Relaxed structures from a DFT study of a regular Zn-O bond near the interface of amorphous SiO2 on amorphous InGaZnO4

They can include metastable forms and reference structures, such as a clean host or a free molecule. Learned potentials proposed many of the starting structures, and made any amorphous part.

A reaction's end (ClGa20HIn20O150Si35Zn20), relaxed in HSE06:
247
Lattice="11 0 0 0 11 0 0 0 26.3236" pbc="T T T"
Si 9.296 10.069 0.09
O 4.681 10.298 0.104
O 7.605 9.951 0.17
O 9.731 0.536 0.438
O 6.678 1.873 0.384
O 1.554 7.459 0.532
Zn 8.797 2.125 0.59
O 4.615 3.747 0.552
Zn 0.452 5.779 0.578
Ga 6.237 0.134 0.701
O 2.126 2.464 0.71
O 2.034 10.403 0.796
In 5.392 5.775 0.939
O 9.556 5.992 1.055
O 6.703 7.392 1.101
O 9.99 9.02 1.14
In 8.661 7.571 1.91
Ga 0.91 8.737 1.885
Zn 2.974 3.853 1.955
In 1.845 0.989 2.181
O 9.018 3.213 2.165
O 1.041 4.714 2.184
O 6.028 10.788 2.467
O 4.29 5.398 2.668
Zn 4.564 9.401 2.666
Ga 10.655 3.611 2.849
O 2.665 8.468 2.826
O 10.929 7.496 3.081
O 0.699 10.26 3.114
O 5.965 2.84 3.173
O 0.409 2.013 3.31
O 3.461 10.934 3.302
O 3.097 2.521 3.409
Zn 7.825 2.495 3.464
O 8.15 8.564 3.648
Zn 3.623 6.995 3.722
Ga 5.524 4.505 3.792
O 6.987 5.615 3.9
Zn 0.771 5.91 3.872
Zn 7.365 10.302 3.854
In 4.988 1.199 3.973
Ga 2.197 9.854 4.144
O 8.52 0.839 4.238
O 5.102 8.217 4.19
O 10.319 4.54 4.473
In 10.604 0.615 4.638
Zn 6.795 7.404 4.812
In 9.932 8.177 4.783
O 2.382 6.147 4.92
Ga 2.512 2.208 5.136
O 6.091 10.883 5.237
O 1.717 0.554 5.362
O 4.73 4.596 5.447
In 8.382 4.97 5.363
O 7.27 3.19 5.569
O 2.611 9.005 5.688
O 10.601 9.831 5.715
O 8.553 6.982 5.817
O 4.215 1.897 5.858
Zn 4.983 9.305 5.91
O 0.158 7.012 6.108
O 1.828 3.568 6.211
In 7.914 1.284 6.341
O 10.095 1.872 6.282
Zn 10.84 3.669 6.302
Ga 3.108 4.975 6.264
Ga 1.865 7.525 6.5
Ga 5.613 3.538 6.721
O 6.169 7.924 6.867
In 1.94 10.484 7.22
O 9.422 4.802 7.264
O 8.173 10.479 7.311
O 2.949 6.366 7.435
Ga 10 6.628 7.521
O 4.199 10.155 7.511
Ga 4.45 0.976 7.569
O 6.08 1.841 7.556
Zn 10.021 9.824 7.574
O 6.564 4.921 7.658
Ga 7.494 8.83 7.742
O 3.954 3.883 7.878
O 2.696 1.262 8.115
O 9.174 8.132 8.239
O 1.568 8.619 8.171
Zn 10.332 1.667 8.318
O 8.441 2.226 8.381
Ga 2.362 3.009 8.448
Zn 5.695 6.627 8.369
O 0.275 10.986 8.432
Ga 7.94 4.026 8.57
O 0.535 3.258 8.716
O 0.337 6.165 8.803
Ga 6.707 1.524 9.351
In 2.288 6.956 9.39
O 6.781 9.148 9.423
O 4.353 7.612 9.472
O 4.963 0.718 9.626
In 4.699 9.613 9.606
Ga 10.772 4.669 9.66
Zn 4.783 4.074 9.796
O 6.577 3.32 9.894
O 8.941 4.809 9.915
Zn 0.903 9.603 9.962
O 3.082 2.991 10.238
O 6.33 6.152 10.447
O 3.496 5.534 10.554
O 7.628 0.739 10.71
In 8.299 9.758 10.662
O 2.838 10.09 10.683
O 10.279 10.297 10.818
In 3.148 1.084 10.981
O 1.389 7.953 11.089
Ga 7.948 5.754 11.226
O 0.528 4.907 11.334
Ga 4.793 6.697 11.31
O 9.781 2.397 11.437
Zn 2.376 4.26 11.527
O 9.109 7.099 11.634
In 7.756 2.565 11.799
Ga 10.615 0.801 11.874
O 1.302 1.507 12.002
O 4.675 8.408 12.082
O 5.723 2.455 12.317
In 0.151 6.837 12.365
O 7.459 9.361 12.472
Zn 10.562 3.75 12.596
O 7.629 4.521 12.553
In 2.699 8.862 12.688
O 3.624 1.065 13.041
O 4.553 5.615 13.053
Zn 8.509 7.957 13.295
O 2.193 6.811 13.38
O 9.988 10.915 13.419
O 5.981 0.078 13.532
Si 5.146 1.458 13.498
O 2.445 4.138 13.465
Ga 5.827 9.092 13.462
Zn 7.955 0.044 13.719
O 10.235 5.409 13.695
In 5.939 4.13 13.815
O 10.418 8.27 13.779
O 1.415 10.005 13.782
Si 3.122 5.581 13.892
In 1.963 2.027 14
O 8.282 1.968 14.002
O 6.653 7.292 14.021
O 10.895 2.611 14.122
Si 10.881 9.772 14.211
O 4.331 9.229 14.611
O 5.119 2.451 14.746
Si 9.521 2.405 14.965
Si 9.849 5.265 15.228
Cl 7.888 9.341 15.265
O 6.534 5.066 15.484
O 3.445 5.675 15.478
Si 6.891 6.58 15.454
O 9.154 3.881 15.581
O 8.685 6.498 15.643
O 10.532 9.987 15.794
H 9.089 7.34 15.916
O 2.166 2.2 15.97
Si 4.289 9.873 16.108
O 9.853 1.439 16.2
O 0.065 5.647 16.182
O 5.638 10.723 16.421
O 2.97 10.764 16.361
O 6.473 7.353 16.795
Si 9.706 10.956 16.826
Si 3.613 5.202 17.022
Si 2.645 1.184 17.096
O 4.529 3.903 17.069
O 4.236 8.697 17.209
O 8.156 10.948 17.296
Si 6.629 0.366 17.526
O 6.478 1.98 17.482
O 2.134 4.969 17.652
Si 0.607 5.47 17.689
Si 5.244 7.618 17.826
Si 5.102 2.696 17.945
O 3.962 1.572 17.951
O 4.378 6.273 17.968
O 10.446 10.635 18.219
O 1.545 1.111 18.273
O 0.506 6.956 18.333
O 10.653 4.458 18.506
O 6.237 10.822 18.999
Si 0.246 0.71 19.097
O 5.881 8.186 19.213
O 10.238 1.963 19.311
O 5.395 3.229 19.445
O 2.542 8.018 19.696
Si 10.418 3.483 19.778
Si 1.06 7.377 19.781
Si 5.803 9.638 19.976
O 4.265 9.832 20.442
O 0.644 0.073 20.517
O 3.162 4.217 20.463
O 0.108 8.465 20.501
O 0.725 3.485 20.721
Si 4.722 3.91 20.711
O 9.138 3.978 20.651
O 1.164 6.032 20.662
O 5.409 5.349 20.989
Si 3.281 8.69 20.974
Si 1.765 4.62 21.138
O 6.659 9.702 21.337
Si 0.65 9.726 21.383
O 4.03 7.528 21.81
O 2.147 9.374 21.892
O 4.899 2.98 22.019
Si 8.799 3.928 22.23
Si 5.058 6.357 22.191
O 7.489 3.036 22.511
O 6.46 7.011 22.589
O 1.929 4.732 22.729
O 10.757 9.93 22.685
O 8.915 8.056 22.828
Si 6.692 10.352 22.83
O 6.025 0.823 22.866
O 8.548 5.417 22.855
Si 6.065 2.419 22.982
O 10.111 3.392 23.003
O 8.268 10.604 23.14
Si 7.918 6.86 23.218
O 4.405 5.489 23.419
Si 9.404 9.502 23.402
Si 2.933 5.009 23.942
O 6.024 9.409 23.935
O 5.748 2.874 24.506
Si 10.525 3.422 24.569
O 0.688 2.332 24.816
O 2.944 3.624 24.786
O 2.386 6.281 24.793
O 7.713 6.878 24.836
O 9.689 9.431 24.979
O 2.922 0.867 25.107
O 2.817 9.04 25.088
O 10.858 4.908 25.171
O 9.098 3.158 25.329
Si 2.196 2.314 25.419
In 6.248 8.38 25.634
In 8.7 5.226 25.725
Si 2.763 7.542 25.738
Si 3.105 10.438 25.901
Si 5.912 3.195 26.077
O 4.322 7.271 26.215
O 6.844 4.528 26.31
